Relaxed structures: Fm-3m Rb2SnCl6(100) on P4/mmm K2PdCl4(001)

1 cell of Rb2SnCl6(100) on 1 of K2PdCl4(001), with [01-1] along [100]; the film is strained by −1.2% and −1.2% in the plane and +1.3% along its normal. The learned potential PET-MAD placed the film on the substrate, for up to three pairs of terminations. DFT then relaxed up to 6 Å on each side of the interface, with the rest of the substrate held and the rest of the film rigid, and the same atoms of each slab alone.

The interface (44 Cl, 10 K, 5 Pd, 8 Rb and 4 Sn atoms), relaxed in r2SCAN+rVV10:
71
Lattice="7.0043 0 0 0 7.0043 0 0 0 53.76" pbc="T T F"
K 0.012 3.504 6.818
Cl 1.639 1.634 8.522
Cl 5.358 1.631 8.502
Cl 1.641 5.364 8.529
Cl 5.36 5.363 8.516
Pd 7.002 7.001 8.559
K 3.504 0.002 10.482
K 7.001 3.503 10.589
Pd 0 0 12.555
Cl 1.637 1.637 12.555
Cl 5.367 1.637 12.555
Cl 1.637 5.367 12.555
Cl 5.367 5.367 12.555
K 3.502 0 14.561
K 0 3.502 14.561
Pd 0 0 16.566
Cl 1.637 1.637 16.566
Cl 5.367 1.637 16.566
Cl 1.637 5.367 16.566
Cl 5.367 5.367 16.566
K 3.502 0 18.572
K 0 3.502 18.572
Pd 0 0 20.577
Cl 1.637 1.637 20.577
Cl 5.367 1.637 20.577
Cl 1.637 5.367 20.577
Cl 5.367 5.367 20.577
K 7 3.5 22.59
K 3.496 7.001 22.576
Pd 6.995 6.999 24.538
Cl 1.631 1.616 24.586
Cl 5.355 1.617 24.584
Cl 1.631 5.378 24.588
Cl 5.355 5.378 24.586
K 3.491 6.996 26.715
Cl 3.492 3.495 26.782
Rb 6.991 3.493 26.782
Cl 5.199 1.738 29.197
Cl 1.75 1.76 29.193
Sn 3.485 3.491 29.181
Cl 1.771 5.243 29.195
Cl 5.221 5.221 29.205
Cl 3.48 3.488 31.63
Rb 6.983 3.49 31.731
Rb 3.482 6.993 31.727
Cl 6.985 6.992 31.823
Cl 1.717 1.699 34.267
Cl 5.275 1.726 34.268
Cl 1.69 5.254 34.268
Cl 5.247 5.283 34.269
Sn 6.985 6.993 34.268
Cl 6.985 6.993 36.719
Rb 6.984 3.491 36.806
Rb 3.482 6.992 36.808
Cl 3.482 3.49 36.895
Cl 1.745 1.781 39.347
Cl 5.192 1.752 39.346
Sn 3.483 3.49 39.346
Cl 1.773 5.228 39.346
Cl 5.219 5.201 39.345
Cl 3.482 3.49 41.799
Rb 3.484 6.992 41.849
Rb 6.987 3.488 41.91
Cl 6.987 6.992 42.007
Cl 1.709 1.697 44.43
Cl 5.267 1.709 44.435
Cl 1.7 5.264 44.429
Cl 5.258 5.272 44.425
Sn 6.985 6.987 44.466
Rb 3.484 6.984 46.539
Cl 6.987 6.988 46.935

The strained slab of Fm-3m Rb2SnCl6(100) alone (24 Cl, 8 Rb and 4 Sn atoms), relaxed in r2SCAN+rVV10:
36
Lattice="7.0043 0 0 0 7.0043 0 0 0 33.6" pbc="T T F"
Cl 3.485 3.424 6.671
Rb 6.975 3.398 7.067
Sn 3.481 3.485 9.14
Cl 1.754 5.201 9.131
Cl 5.21 5.199 9.14
Cl 1.756 1.76 9.211
Cl 5.198 1.756 9.217
Cl 3.477 3.526 11.597
Rb 3.479 6.989 11.694
Rb 6.981 3.49 11.758
Cl 6.981 6.984 11.81
Cl 1.714 1.698 14.261
Cl 5.272 1.725 14.262
Cl 1.687 5.254 14.262
Cl 5.244 5.283 14.263
Sn 6.982 6.992 14.262
Cl 6.982 6.992 16.713
Rb 6.982 3.49 16.8
Rb 3.479 6.992 16.802
Cl 3.479 3.489 16.889
Cl 1.742 1.78 19.341
Cl 5.189 1.752 19.34
Sn 3.48 3.49 19.34
Cl 1.77 5.227 19.34
Cl 5.216 5.201 19.339
Cl 3.48 3.49 21.793
Rb 3.481 6.991 21.843
Rb 6.984 3.487 21.904
Cl 6.984 6.992 22.001
Cl 1.706 1.696 24.424
Cl 5.264 1.709 24.429
Cl 1.698 5.264 24.423
Cl 5.255 5.272 24.419
Sn 6.982 6.987 24.46
Rb 3.481 6.983 26.533
Cl 6.984 6.988 26.929
